Relaxed surfaces of La3Al5O12 (Ia-3d)

Miller indices refer to the conventional cell with roughly a = 12.5 Å. A slab's termination, or an adsorbate's site, needn't be the most stable one. Unless it was free, the lattice is the bulk crystal's, which may come from another functional.

A (100) slab with NH3 added as an adsorbate (40 Al, 3 H, 24 La, 1 N and 96 O atoms), relaxed in r2SCAN with the first 46 atoms held:
164
Lattice="12.4001 0 0 0 12.4001 0 0 0 28.0401" pbc="T T F"
O 4.414 2.721 6.618
La 6.175 9.329 6.602
O 8.071 3.49 6.655
Al 6.232 3.115 6.797
O 3.951 8.821 6.947
O 8.432 9.788 6.944
O 4.699 0.091 7.383
O 7.78 6.099 7.463
O 1.861 6.602 7.597
O 10.505 11.994 7.582
O 6.721 1.68 7.747
O 5.717 4.545 7.727
Al 3.752 1.545 7.818
Al 8.75 4.667 7.867
O 11.674 7.713 7.918
O 0.725 10.931 7.907
La 9.366 1.655 7.995
La 3.022 4.555 7.995
La 9.414 7.718 7.979
La 2.993 10.925 7.994
Al 3.13 7.746 8.114
Al 9.246 10.855 8.113
O 2.236 0.755 8.194
O 10.292 5.462 8.203
Al 12.155 12.389 8.248
Al 0.173 6.189 8.253
Al 6.19 6.214 8.304
Al 6.23 12.393 8.303
O 6.538 8.043 8.464
O 5.856 10.568 8.491
O 11.812 1.765 8.562
O 0.596 4.42 8.567
O 4.353 6.524 8.627
O 8.043 12.08 8.635
O 3.792 2.724 9.312
O 8.656 3.499 9.334
O 2.551 8.883 9.385
O 9.838 9.729 9.385
Al 0 3.1 9.661
La 6.2 3.1 9.661
La 0 9.3 9.661
Al 6.2 9.3 9.661
O 5.774 0.554 9.934
O 6.626 5.646 9.934
O 0.426 6.755 9.934
O 11.975 11.846 9.934
O 9.723 1.296 10.598
O 2.684 4.896 10.586
O 8.878 7.46 10.579
O 3.526 11.141 10.582
O 1.289 2.515 10.759
O 11.119 3.682 10.766
O 4.922 8.754 10.775
O 7.478 9.852 10.77
La 1.571 0.025 11.133
Al 3.121 3.083 11.137
La 10.831 6.18 11.127
Al 3.107 9.321 11.138
Al 9.296 9.3 11.146
La 7.767 0.028 11.213
Al 10.852 0.038 11.19
Al 9.291 3.111 11.157
Al 1.554 6.159 11.164
La 4.643 6.162 11.195
Al 7.751 6.216 11.2
Al 4.657 12.375 11.203
O 11.126 8.759 11.642
O 1.273 9.868 11.642
O 3.544 1.269 11.708
O 7.471 2.541 11.65
O 4.937 3.633 11.658
O 8.867 4.931 11.72
O 2.664 7.45 11.71
O 9.742 11.155 11.758
O 11.989 0.55 12.473
O 0.423 5.658 12.452
O 6.616 6.763 12.453
O 5.776 11.829 12.479
La 0.006 3.121 12.744
Al 6.208 3.086 12.823
Al -0.001 9.317 12.771
La 6.203 9.288 12.787
O 2.52 3.513 12.94
O 9.884 2.68 12.96
O 8.749 8.895 12.954
O 3.641 9.738 12.974
O 8.054 0.39 13.688
O 4.349 5.788 13.67
O 10.583 6.62 13.673
O 1.837 12.002 13.702
O 5.679 1.792 13.938
O 6.752 4.375 13.907
O 0.542 8.051 13.91
O 11.873 10.566 13.958
La 3.048 7.716 14.121
La 3.222 1.531 14.235
Al 9.323 1.537 14.193
Al 3.079 4.656 14.172
Al 9.294 7.739 14.183
La 9.325 10.866 14.216
Al 0.026 0.035 14.297
La 9.209 4.689 14.272
Al 6.207 6.182 14.334
Al 12.376 6.228 14.26
Al 3.1 10.856 14.252
Al 6.211 12.372 14.361
O 0.494 1.871 14.738
O 11.855 4.421 14.743
O 5.57 8.022 14.723
O 1.799 5.742 14.824
O 8.018 6.679 14.771
O 6.789 10.521 14.777
O 10.57 0.433 14.869
O 4.383 11.916 14.865
O 8.761 2.653 15.42
O 3.649 3.563 15.405
O 9.902 8.874 15.445
O 2.495 9.692 15.509
Al 12.365 3.14 15.847
Al 6.141 9.254 15.937
La 12.38 9.34 15.956
O 6.687 0.463 16.111
La 6.242 3.05 16.143
O 5.841 5.576 16.092
O 12.036 6.859 16.106
O 0.436 11.942 16.095
O 2.615 1.373 16.676
O 3.565 7.281 16.656
O 9.772 5 16.752
O 7.41 8.603 16.923
Al 3.311 9.009 16.981
Al 9.056 9.081 17.031
O 4.827 9.821 16.984
O 11.078 2.708 17.071
Al 3.189 3.099 17.076
Al 9.229 3.06 17.094
O 1.223 3.59 17.085
O 9.008 10.927 17.059
La 1.565 6.085 17.302
Al 10.83 6.281 17.318
La 10.884 0.056 17.416
Al 1.479 0.289 17.355
Al 4.66 6.016 17.351
Al 7.787 12.342 17.439
La 4.749 12.298 17.603
O 8.961 1.271 17.744
O 4.695 2.322 17.658
O 7.761 3.791 17.738
La 7.628 6.215 17.698
O 3.426 4.791 17.779
O 9.833 7.674 17.838
O 1.872 8.728 18.015
O 11.979 10.355 18.189
O 2.335 11.438 18.287
O 11.941 5.508 18.53
O 0.394 1.074 18.554
O 5.678 6.492 18.635
O 6.625 11.966 18.636
Al 1.205 10.186 18.711
La 12.287 3.26 18.923
N 1.213 9.929 20.678
H 0.441 9.32 20.94
H 2.074 9.509 21.015
H 1.092 10.806 21.174

A (100) slab with NH3 added as an adsorbate (40 Al, 3 H, 24 La, 1 N and 96 O atoms), relaxed in r2SCAN with the first 46 atoms held:
164
Lattice="12.4001 0 0 0 12.4001 0 0 0 28.0401" pbc="T T F"
La 12.213 3.268 6.602
O 0.344 1.066 6.949
O 11.979 5.557 6.924
O 5.691 6.523 6.895
Al 1.201 10.182 6.945
O 6.637 11.994 6.874
O 2.302 11.462 7.18
O 1.974 8.73 7.413
O 11.973 10.265 7.374
O 3.422 4.79 7.647
O 9.812 7.677 7.609
O 8.978 1.311 7.677
O 7.66 3.841 7.847
O 4.79 2.316 7.878
La 7.616 6.203 7.865
La 4.781 12.359 7.901
Al 7.778 0.019 8.064
La 10.868 0.062 8.061
Al 1.448 0.308 8.123
Al 4.672 5.988 8.14
La 1.575 6.085 8.106
Al 10.841 6.309 8.113
Al 3.258 3.077 8.306
Al 9.176 3.104 8.322
O 1.192 3.616 8.414
Al 9.041 9.111 8.375
O 9.001 10.97 8.436
O 11.084 2.668 8.485
Al 3.401 9.02 8.464
O 9.829 4.975 8.641
O 7.416 8.65 8.627
O 4.885 9.852 8.601
O 2.604 1.394 8.741
O 3.577 7.288 8.825
O 6.704 0.491 9.436
O 12.049 6.858 9.383
O 0.429 11.927 9.413
O 5.788 5.574 9.463
Al 0 3.1 9.679
La 6.2 3.1 9.679
La 0 9.3 9.679
Al 6.2 9.3 9.679
O 8.746 2.674 9.953
O 3.655 3.526 9.953
O 9.855 8.875 9.953
O 2.546 9.726 9.953
O 10.566 0.433 10.604
O 1.818 5.743 10.633
O 8.028 6.644 10.701
O 4.396 11.947 10.664
O 0.543 1.848 10.791
O 11.865 4.393 10.775
O 5.603 8.038 10.838
O 6.82 10.551 10.812
Al 0.017 0.026 11.194
La 3.15 1.517 11.199
Al 9.316 1.564 11.226
Al 3.093 4.63 11.233
La 9.291 4.691 11.16
Al 0.006 6.202 11.208
Al 6.219 6.203 11.186
Al 9.292 7.751 11.25
Al 3.127 10.848 11.239
La 9.313 10.867 11.239
Al 6.215 12.377 11.171
La 3.081 7.712 11.331
O 11.862 10.537 11.62
O 5.664 1.801 11.665
O 6.776 4.382 11.686
O 0.569 8.052 11.662
O 8.066 0.428 11.806
O 4.351 5.754 11.809
O 10.6 6.648 11.758
O 1.835 11.963 11.779
O 9.881 2.692 12.487
O 2.547 3.501 12.502
O 8.774 8.885 12.523
O 3.646 9.734 12.534
La 0.013 3.114 12.818
Al 6.221 3.09 12.766
Al 0.008 9.303 12.849
La 6.208 9.293 12.782
O 11.981 0.552 12.98
O 0.443 5.643 13.001
O 6.624 6.778 13.028
O 5.793 11.811 13.014
O 3.515 1.248 13.728
O 8.914 4.937 13.741
O 9.727 11.134 13.735
O 2.704 7.464 13.775
O 7.503 2.544 13.888
O 4.942 3.631 13.891
O 11.13 8.765 13.972
O 1.282 9.847 13.974
Al 10.852 0.024 14.248
Al 7.783 6.213 14.245
Al 4.641 12.372 14.244
La 7.779 0.034 14.264
Al 3.1 3.071 14.328
Al 9.335 3.108 14.315
La 4.649 6.144 14.277
Al 1.575 6.172 14.267
La 10.855 6.229 14.323
La 1.569 12.375 14.309
Al 3.094 9.309 14.383
Al 9.326 9.304 14.362
O 1.267 2.54 14.796
O 11.148 3.642 14.793
O 4.937 8.743 14.79
O 7.485 9.858 14.79
O 9.745 1.28 14.865
O 2.676 4.904 14.868
O 8.856 7.476 14.919
O 3.553 11.132 14.935
O 5.777 0.581 15.468
O 6.653 5.601 15.478
O 0.454 6.755 15.48
O 11.981 11.882 15.482
La 6.239 3.101 15.854
Al 6.215 9.286 15.897
Al 0.011 3.102 16.01
O 3.705 2.683 16.084
O 8.723 3.476 16.124
La 12.398 9.306 16.136
O 2.584 8.886 16.179
O 9.815 9.734 16.176
O 10.535 5.634 16.868
O 4.404 6.516 16.873
O 7.99 12.13 16.942
O 1.881 0.646 17.047
O 11.817 1.783 17.04
O 0.586 4.431 17.036
O 6.602 7.993 17.113
O 5.837 10.576 17.101
Al 12.356 0.029 17.19
Al 6.141 0.076 17.16
Al 6.246 6.101 17.165
Al 0.093 6.201 17.176
Al 3.368 1.529 17.419
La 2.949 4.605 17.445
Al 9.142 4.692 17.362
Al 3.174 7.716 17.402
Al 9.228 10.891 17.417
La 9.507 1.583 17.467
La 9.364 7.761 17.497
La 3.018 10.829 17.533
O 11.658 7.736 17.684
O 0.74 10.869 17.675
O 4.464 0.201 17.839
O 5.632 4.468 17.832
O 7.935 5.888 17.836
O 1.831 6.65 17.85
O 10.587 11.951 17.848
O 6.534 1.766 17.885
O 3.979 8.79 18.591
O 8.435 9.798 18.59
O 3.794 2.683 18.723
Al 5.572 2.974 18.849
O 9.303 3.632 18.799
La 6.201 9.304 18.948
H 8.536 3.669 19.4
N 6.489 3.245 20.405
H 6.657 2.462 21.024
H 6.219 4.018 21

A (100) slab with NH3 added as an adsorbate (40 Al, 3 H, 24 La, 1 N and 96 O atoms), relaxed in r2SCAN with the first 46 atoms held:
164
Lattice="12.4001 0 0 0 12.4001 0 0 0 28.0401" pbc="T T F"
La 12.213 3.268 6.602
O 0.344 1.066 6.949
O 11.979 5.557 6.924
O 5.691 6.523 6.895
Al 1.201 10.182 6.945
O 6.637 11.994 6.874
O 2.302 11.462 7.18
O 1.974 8.73 7.413
O 11.973 10.265 7.374
O 3.422 4.79 7.647
O 9.812 7.677 7.609
O 8.978 1.311 7.677
O 7.66 3.841 7.847
O 4.79 2.316 7.878
La 7.616 6.203 7.865
La 4.781 12.359 7.901
Al 7.778 0.019 8.064
La 10.868 0.062 8.061
Al 1.448 0.308 8.123
Al 4.672 5.988 8.14
La 1.575 6.085 8.106
Al 10.841 6.309 8.113
Al 3.258 3.077 8.306
Al 9.176 3.104 8.322
O 1.192 3.616 8.414
Al 9.041 9.111 8.375
O 9.001 10.97 8.436
O 11.084 2.668 8.485
Al 3.401 9.02 8.464
O 9.829 4.975 8.641
O 7.416 8.65 8.627
O 4.885 9.852 8.601
O 2.604 1.394 8.741
O 3.577 7.288 8.825
O 6.704 0.491 9.436
O 12.049 6.858 9.383
O 0.429 11.927 9.413
O 5.788 5.574 9.463
Al 0 3.1 9.679
La 6.2 3.1 9.679
La 0 9.3 9.679
Al 6.2 9.3 9.679
O 8.746 2.674 9.953
O 3.655 3.526 9.953
O 9.855 8.875 9.953
O 2.546 9.726 9.953
O 10.558 0.431 10.601
O 1.815 5.746 10.648
O 8.028 6.642 10.707
O 4.395 11.95 10.665
O 0.543 1.848 10.79
O 11.865 4.386 10.784
O 5.61 8.034 10.839
O 6.805 10.554 10.82
Al 0.011 0.036 11.176
La 3.157 1.522 11.212
Al 9.305 1.562 11.219
Al 3.088 4.628 11.241
La 9.297 4.692 11.169
Al 6.219 6.191 11.195
Al 12.394 6.206 11.218
Al 9.3 7.742 11.25
Al 3.136 10.845 11.242
La 9.294 10.861 11.212
Al 6.204 12.384 11.169
La 3.099 7.712 11.333
O 11.868 10.539 11.624
O 5.65 1.798 11.654
O 6.791 4.376 11.675
O 0.578 8.053 11.657
O 8.052 0.429 11.797
O 4.351 5.749 11.815
O 10.599 6.643 11.765
O 1.839 11.961 11.794
O 9.863 2.678 12.494
O 2.514 3.483 12.495
O 8.794 8.881 12.513
O 3.656 9.749 12.546
La 0.012 3.122 12.826
Al 6.212 3.093 12.752
Al 0.011 9.291 12.838
La 6.22 9.273 12.783
O 11.985 0.573 12.948
O 0.403 5.66 13.007
O 6.617 6.753 13.046
O 5.774 11.833 13.052
O 9.692 11.142 13.673
O 3.519 1.252 13.826
O 4.92 3.657 13.819
O 8.908 4.905 13.751
O 2.729 7.499 13.763
O 7.444 2.504 13.892
O 11.171 8.757 13.989
O 1.287 9.84 13.978
Al 10.796 0.048 14.146
La 7.757 0.028 14.235
Al 1.576 6.224 14.211
Al 3.079 3.133 14.35
Al 9.269 3.097 14.313
La 4.648 6.114 14.322
Al 7.778 6.181 14.261
Al 9.354 9.279 14.339
La 1.549 12.317 14.261
Al 4.647 12.368 14.322
La 10.849 6.17 14.434
Al 3.127 9.298 14.415
O 9.734 1.294 14.844
O 11.151 3.639 14.82
O 2.629 4.951 14.777
O 4.952 8.706 14.777
O 7.529 9.819 14.767
O 1.275 2.505 14.85
O 8.87 7.455 14.889
O 3.54 11.136 14.961
O 11.853 11.86 15.389
O 6.683 5.577 15.533
O 0.525 6.82 15.475
O 5.76 0.45 15.648
La 6.031 2.979 15.86
Al 6.261 9.215 15.868
Al 0.035 3.158 16.016
O 3.745 3.001 16.075
O 8.631 3.392 16.103
La 0.099 9.328 16.099
O 9.931 9.681 16.136
O 2.621 8.915 16.217
O 8.225 12.052 16.798
O 10.247 5.538 16.859
O 5.835 10.553 16.937
O 11.899 1.785 17.041
O 0.603 4.498 17.048
O 4.47 6.475 16.981
Al 12.104 0.024 17.055
O 6.657 8.009 17.106
Al 6.267 6.136 17.212
Al 0.391 6.297 17.191
O 1.148 11.477 17.231
Al 6.515 12.214 17.236
La 9.475 1.62 17.417
Al 8.859 4.633 17.394
Al 3.294 7.787 17.441
Al 9.364 10.799 17.383
La 9.376 7.677 17.461
La 3.044 4.49 17.562
O 11.756 7.685 17.626
La 3.366 11.075 17.555
O 6.597 1.61 17.862
O 5.818 4.357 17.929
O 1.994 6.662 17.898
O 10.661 11.882 17.9
O 7.858 5.952 18.016
O 8.589 9.738 18.548
O 4.045 8.951 18.568
O 8.521 3.423 18.71
O 3.872 0.571 18.766
Al 6.765 3.189 18.905
La 6.333 9.481 19.018
O 6.275 11.816 19.068
Al 5.457 0.977 19.298
H 2.996 2.138 19.522
N 2.922 3.114 19.86
O 5.9 2.403 20.191
H 3.765 3.237 20.421
H 2.121 3.176 20.479

A (100) slab with NH3 added as an adsorbate (40 Al, 3 H, 24 La, 1 N and 96 O atoms), relaxed in r2SCAN with the first 46 atoms held:
164
Lattice="12.4001 0 0 0 12.4001 0 0 0 28.0401" pbc="T T F"
La 12.213 3.268 6.602
O 0.344 1.066 6.949
O 11.979 5.557 6.924
O 5.691 6.523 6.895
Al 1.201 10.182 6.945
O 6.637 11.994 6.874
O 2.302 11.462 7.18
O 1.974 8.73 7.413
O 11.973 10.265 7.374
O 3.422 4.79 7.647
O 9.812 7.677 7.609
O 8.978 1.311 7.677
O 7.66 3.841 7.847
O 4.79 2.316 7.878
La 7.616 6.203 7.865
La 4.781 12.359 7.901
Al 7.778 0.019 8.064
La 10.868 0.062 8.061
Al 1.448 0.308 8.123
Al 4.672 5.988 8.14
La 1.575 6.085 8.106
Al 10.841 6.309 8.113
Al 3.258 3.077 8.306
Al 9.176 3.104 8.322
O 1.192 3.616 8.414
Al 9.041 9.111 8.375
O 9.001 10.97 8.436
O 11.084 2.668 8.485
Al 3.401 9.02 8.464
O 9.829 4.975 8.641
O 7.416 8.65 8.627
O 4.885 9.852 8.601
O 2.604 1.394 8.741
O 3.577 7.288 8.825
O 6.704 0.491 9.436
O 12.049 6.858 9.383
O 0.429 11.927 9.413
O 5.788 5.574 9.463
Al 0 3.1 9.679
La 6.2 3.1 9.679
La 0 9.3 9.679
Al 6.2 9.3 9.679
O 8.746 2.674 9.953
O 3.655 3.526 9.953
O 9.855 8.875 9.953
O 2.546 9.726 9.953
O 10.557 0.43 10.599
O 1.815 5.745 10.648
O 8.027 6.642 10.707
O 4.395 11.95 10.664
O 0.543 1.848 10.789
O 11.864 4.386 10.784
O 5.61 8.034 10.839
O 6.804 10.554 10.82
Al 0.011 0.035 11.176
La 3.157 1.522 11.213
Al 9.304 1.561 11.219
Al 3.088 4.628 11.241
La 9.296 4.691 11.171
Al 6.218 6.191 11.195
Al 12.393 6.206 11.219
Al 3.136 10.845 11.242
La 9.294 10.861 11.214
Al 6.204 12.384 11.17
La 3.099 7.711 11.334
Al 9.3 7.741 11.25
O 11.868 10.538 11.624
O 5.649 1.798 11.653
O 6.79 4.375 11.675
O 0.577 8.052 11.657
O 8.051 0.428 11.797
O 4.35 5.749 11.815
O 10.598 6.643 11.764
O 1.838 11.961 11.794
O 9.863 2.677 12.494
O 2.513 3.483 12.495
O 8.792 8.881 12.512
O 3.655 9.748 12.545
La 0.009 3.121 12.826
Al 6.211 3.093 12.752
Al 0.01 9.29 12.839
La 6.219 9.273 12.784
O 11.983 0.572 12.947
O 0.402 5.658 13.009
O 6.616 6.752 13.046
O 5.772 11.834 13.051
O 9.691 11.142 13.672
O 3.516 1.25 13.821
O 4.919 3.656 13.819
O 8.907 4.904 13.75
O 2.729 7.497 13.761
O 7.444 2.503 13.89
O 11.17 8.756 13.99
O 1.286 9.838 13.978
Al 10.794 0.048 14.145
La 7.754 0.026 14.239
Al 1.576 6.222 14.212
Al 3.078 3.13 14.348
Al 9.266 3.095 14.314
La 4.648 6.114 14.327
Al 7.779 6.182 14.261
Al 9.353 9.278 14.34
La 1.548 12.316 14.263
Al 4.644 12.367 14.322
La 10.849 6.167 14.445
Al 3.125 9.297 14.415
O 9.732 1.293 14.845
O 1.271 2.502 14.848
O 11.147 3.633 14.82
O 2.629 4.948 14.781
O 4.951 8.709 14.776
O 7.527 9.82 14.767
O 8.871 7.456 14.886
O 3.537 11.135 14.96
O 11.851 11.863 15.388
O 6.685 5.579 15.533
O 0.527 6.823 15.475
O 5.757 0.453 15.645
La 6.034 2.981 15.862
Al 6.258 9.218 15.869
Al 0.032 3.155 16.015
O 3.741 2.992 16.071
O 8.626 3.389 16.102
La 0.097 9.327 16.101
O 9.928 9.683 16.137
O 2.619 8.91 16.217
O 10.234 5.539 16.849
O 8.216 12.054 16.802
O 5.83 10.557 16.937
O 0.596 4.499 17.04
O 4.473 6.478 16.971
Al 12.099 0.021 17.056
O 11.906 1.785 17.054
O 6.657 8.014 17.107
Al 6.265 6.141 17.212
Al 0.398 6.297 17.191
O 1.141 11.472 17.232
Al 6.504 12.222 17.241
La 9.468 1.621 17.422
Al 8.849 4.633 17.392
Al 3.295 7.779 17.44
Al 9.357 10.801 17.383
La 9.373 7.677 17.466
La 3.044 4.468 17.565
O 11.756 7.68 17.623
La 3.362 11.06 17.561
O 6.58 1.613 17.862
O 5.81 4.359 17.928
O 2 6.651 17.899
O 10.654 11.885 17.9
O 7.854 5.954 18.018
O 8.586 9.74 18.549
O 4.043 8.944 18.567
O 8.511 3.423 18.71
O 3.858 0.555 18.77
Al 6.752 3.191 18.913
La 6.331 9.488 19.022
O 6.258 11.818 19.071
Al 5.437 0.983 19.31
H 2.796 1.897 19.257
H 1.322 2.627 19.481
N 2.324 2.789 19.522
O 5.893 2.401 20.196
H 2.557 2.952 20.495

A (100) slab with NH3 added as an adsorbate (40 Al, 3 H, 24 La, 1 N and 96 O atoms), relaxed in r2SCAN with the first 46 atoms held:
164
Lattice="12.4001 0 0 0 12.4001 0 0 0 28.0401" pbc="T T F"
La 12.213 3.268 6.602
O 0.344 1.066 6.949
O 11.979 5.557 6.924
O 5.691 6.523 6.895
Al 1.201 10.182 6.945
O 6.637 11.994 6.874
O 2.302 11.462 7.18
O 1.974 8.73 7.413
O 11.973 10.265 7.374
O 3.422 4.79 7.647
O 9.812 7.677 7.609
O 8.978 1.311 7.677
O 7.66 3.841 7.847
O 4.79 2.316 7.878
La 7.616 6.203 7.865
La 4.781 12.359 7.901
Al 7.778 0.019 8.064
La 10.868 0.062 8.061
Al 1.448 0.308 8.123
Al 4.672 5.988 8.14
La 1.575 6.085 8.106
Al 10.841 6.309 8.113
Al 3.258 3.077 8.306
Al 9.176 3.104 8.322
O 1.192 3.616 8.414
Al 9.041 9.111 8.375
O 9.001 10.97 8.436
O 11.084 2.668 8.485
Al 3.401 9.02 8.464
O 9.829 4.975 8.641
O 7.416 8.65 8.627
O 4.885 9.852 8.601
O 2.604 1.394 8.741
O 3.577 7.288 8.825
O 6.704 0.491 9.436
O 12.049 6.858 9.383
O 0.429 11.927 9.413
O 5.788 5.574 9.463
Al 0 3.1 9.679
La 6.2 3.1 9.679
La 0 9.3 9.679
Al 6.2 9.3 9.679
O 8.746 2.674 9.953
O 3.655 3.526 9.953
O 9.855 8.875 9.953
O 2.546 9.726 9.953
O 10.566 0.433 10.606
O 1.82 5.744 10.631
O 8.03 6.645 10.702
O 4.397 11.949 10.662
O 0.544 1.848 10.79
O 11.867 4.394 10.776
O 5.604 8.037 10.837
O 6.82 10.551 10.812
Al 0.021 0.026 11.195
La 3.148 1.517 11.203
Al 9.316 1.564 11.225
Al 3.092 4.631 11.234
La 9.291 4.69 11.157
Al 0.011 6.201 11.207
Al 6.22 6.204 11.187
Al 3.131 10.847 11.237
La 9.313 10.867 11.239
Al 6.214 12.378 11.17
La 3.083 7.711 11.331
Al 9.295 7.75 11.251
O 11.868 10.536 11.622
O 5.657 1.804 11.666
O 6.769 4.385 11.686
O 0.575 8.052 11.659
O 8.064 0.429 11.8
O 4.349 5.755 11.815
O 10.605 6.648 11.763
O 1.84 11.962 11.774
O 9.876 2.696 12.485
O 2.543 3.506 12.504
O 8.779 8.88 12.526
O 3.651 9.73 12.532
La 0.007 3.11 12.819
Al 6.211 3.095 12.767
Al 0.017 9.301 12.849
La 6.214 9.292 12.783
O 11.983 0.556 12.979
O 0.445 5.648 13.002
O 6.622 6.78 13.029
O 5.79 11.814 13.013
O 8.917 4.947 13.715
O 9.723 11.132 13.724
O 3.515 1.259 13.755
O 2.702 7.461 13.785
O 7.486 2.551 13.89
O 4.924 3.638 13.89
O 11.142 8.756 13.967
O 1.295 9.838 13.976
Al 10.847 0.021 14.237
Al 7.786 6.213 14.243
Al 4.643 12.375 14.246
La 7.78 0.04 14.258
Al 3.087 3.087 14.33
Al 9.323 3.124 14.314
La 4.652 6.147 14.282
Al 1.571 6.169 14.277
La 10.854 6.228 14.309
La 1.566 12.365 14.319
Al 3.104 9.303 14.381
Al 9.336 9.3 14.362
O 1.272 2.556 14.792
O 11.155 3.658 14.795
O 4.941 8.742 14.794
O 7.489 9.855 14.787
O 9.749 1.288 14.851
O 2.68 4.911 14.884
O 8.871 7.464 14.922
O 3.568 11.121 14.933
O 5.778 0.588 15.471
O 6.655 5.606 15.476
O 0.437 6.719 15.495
O 11.961 11.847 15.465
La 6.19 3.085 15.856
Al 6.215 9.31 15.898
Al 0.011 3.097 16.009
O 3.699 2.725 16.132
O 8.72 3.513 16.077
La 0.023 9.291 16.139
O 2.61 8.871 16.19
O 9.842 9.716 16.164
O 1.889 0.561 16.863
O 4.437 6.466 16.948
O 8.02 12.077 16.86
O 11.837 1.767 17.035
O 0.611 4.415 17.042
O 10.541 5.546 17.051
O 6.591 8.018 17.099
O 5.824 10.602 17.116
Al 6.18 0.089 17.158
Al 6.287 6.115 17.166
Al 0.07 6.168 17.198
Al 12.322 12.396 17.165
Al 3.28 1.502 17.358
La 9.47 1.587 17.43
Al 9.054 4.662 17.422
Al 3.198 7.706 17.424
Al 9.25 10.879 17.391
La 2.922 4.611 17.483
La 9.404 7.765 17.517
La 3.057 10.838 17.507
O 11.683 7.727 17.682
O 0.759 10.864 17.677
O 4.493 0.31 17.832
O 6.796 1.717 17.832
O 7.961 5.992 17.846
O 10.592 11.944 17.841
O 5.894 4.422 17.886
O 1.839 6.645 17.855
O 3.993 8.797 18.598
O 8.448 9.804 18.58
O 8.624 3.501 18.72
O 3.112 2.55 18.805
Al 6.846 3.211 18.851
La 6.228 9.29 18.948
H 3.874 2.481 19.41
N 5.921 2.937 20.4
H 6.17 2.169 21.01
H 5.728 3.727 21.002

A (100) slab (40 Al, 24 La and 96 O atoms), relaxed in r2SCAN with the first 46 atoms held:
160
Lattice="12.4001 0 0 0 12.4001 0 0 0 28.0401" pbc="T T F"
La 12.213 3.268 6.602
O 0.344 1.066 6.949
O 11.979 5.557 6.924
O 5.691 6.523 6.895
Al 1.201 10.182 6.945
O 6.637 11.994 6.874
O 2.302 11.462 7.18
O 1.974 8.73 7.413
O 11.973 10.265 7.374
O 3.422 4.79 7.647
O 9.812 7.677 7.609
O 8.978 1.311 7.677
O 7.66 3.841 7.847
O 4.79 2.316 7.878
La 7.616 6.203 7.865
La 4.781 12.359 7.901
Al 7.778 0.019 8.064
La 10.868 0.062 8.061
Al 1.448 0.308 8.123
Al 4.672 5.988 8.14
La 1.575 6.085 8.106
Al 10.841 6.309 8.113
Al 3.258 3.077 8.306
Al 9.176 3.104 8.322
O 1.192 3.616 8.414
Al 9.041 9.111 8.375
O 9.001 10.97 8.436
O 11.084 2.668 8.485
Al 3.401 9.02 8.464
O 9.829 4.975 8.641
O 7.416 8.65 8.627
O 4.885 9.852 8.601
O 2.604 1.394 8.741
O 3.577 7.288 8.825
O 6.704 0.491 9.436
O 12.049 6.858 9.383
O 0.429 11.927 9.413
O 5.788 5.574 9.463
Al 0 3.1 9.679
La 6.2 3.1 9.679
La 0 9.3 9.679
Al 6.2 9.3 9.679
O 8.746 2.674 9.953
O 3.655 3.526 9.953
O 9.855 8.875 9.953
O 2.546 9.726 9.953
O 10.565 0.434 10.606
O 1.817 5.744 10.635
O 8.027 6.647 10.71
O 4.402 11.948 10.665
O 0.541 1.848 10.792
O 11.863 4.393 10.777
O 5.606 8.036 10.839
O 6.82 10.55 10.814
Al 0.022 0.026 11.193
La 3.148 1.518 11.202
Al 9.313 1.564 11.224
Al 3.091 4.63 11.236
La 9.293 4.694 11.156
Al 0.007 6.203 11.21
Al 6.215 6.202 11.192
Al 3.134 10.846 11.236
La 9.313 10.868 11.234
Al 6.215 12.377 11.17
La 3.086 7.71 11.331
Al 9.294 7.752 11.253
O 11.868 10.537 11.624
O 5.663 1.803 11.662
O 6.782 4.385 11.68
O 0.573 8.052 11.662
O 8.064 0.429 11.804
O 4.35 5.753 11.818
O 10.601 6.649 11.764
O 1.84 11.961 11.767
O 9.859 2.693 12.493
O 2.532 3.497 12.495
O 8.776 8.884 12.527
O 3.658 9.732 12.532
Al 6.218 3.097 12.75
La 12.398 3.111 12.819
La 6.214 9.287 12.785
Al 0.017 9.301 12.852
O 11.983 0.559 12.976
O 0.433 5.648 13.005
O 6.613 6.77 13.042
O 5.798 11.817 13.021
O 3.525 1.258 13.745
O 8.91 4.937 13.74
O 9.727 11.133 13.723
O 2.707 7.471 13.778
O 7.468 2.549 13.904
O 4.927 3.649 13.861
O 11.138 8.76 13.971
O 1.298 9.838 13.978
Al 10.856 0.015 14.235
La 7.785 0.031 14.258
Al 3.065 3.102 14.331
Al 9.309 3.124 14.318
Al 1.573 6.177 14.266
La 4.636 6.157 14.312
Al 7.777 6.205 14.253
La 10.855 6.23 14.329
La 1.579 12.365 14.306
Al 4.648 12.378 14.252
Al 3.109 9.303 14.385
Al 9.337 9.302 14.36
O 1.266 2.564 14.787
O 11.132 3.641 14.809
O 2.675 4.917 14.845
O 4.954 8.739 14.802
O 7.491 9.871 14.791
O 9.753 1.282 14.862
O 8.857 7.468 14.922
O 3.583 11.117 14.93
O 5.796 0.593 15.482
O 6.654 5.581 15.497
O 0.454 6.767 15.48
O 11.97 11.839 15.461
La 6.093 3.059 15.799
Al 6.224 9.318 15.903
Al 0.024 3.116 16.008
O 3.716 2.712 16.09
O 8.676 3.49 16.117
La 0.035 9.301 16.142
O 2.634 8.866 16.195
O 9.832 9.725 16.165
O 1.886 0.508 16.795
O 8.02 12.106 16.886
O 11.872 1.761 17.024
O 0.566 4.456 17.02
O 10.525 5.599 16.953
O 4.476 6.46 16.979
O 6.625 8.028 17.103
O 5.83 10.608 17.126
Al 12.389 12.392 17.148
Al 6.162 0.081 17.175
Al 6.293 6.143 17.168
Al 0.132 6.216 17.186
Al 3.207 1.543 17.393
La 9.566 1.561 17.39
Al 9.101 4.695 17.369
Al 3.215 7.688 17.433
Al 9.247 10.886 17.397
La 9.405 7.781 17.509
La 3.071 10.848 17.502
La 2.887 4.525 17.621
O 11.676 7.736 17.682
O 0.77 10.85 17.698
O 4.474 0.34 17.808
O 10.611 11.939 17.824
O 6.796 1.71 17.95
O 7.965 5.969 17.853
O 1.834 6.676 17.876
O 5.914 4.412 17.972
Al 7.052 3.278 18.594
O 4.023 8.79 18.602
O 8.451 9.816 18.59
O 2.861 2.635 18.669
O 8.745 3.549 18.76
La 6.227 9.292 18.962
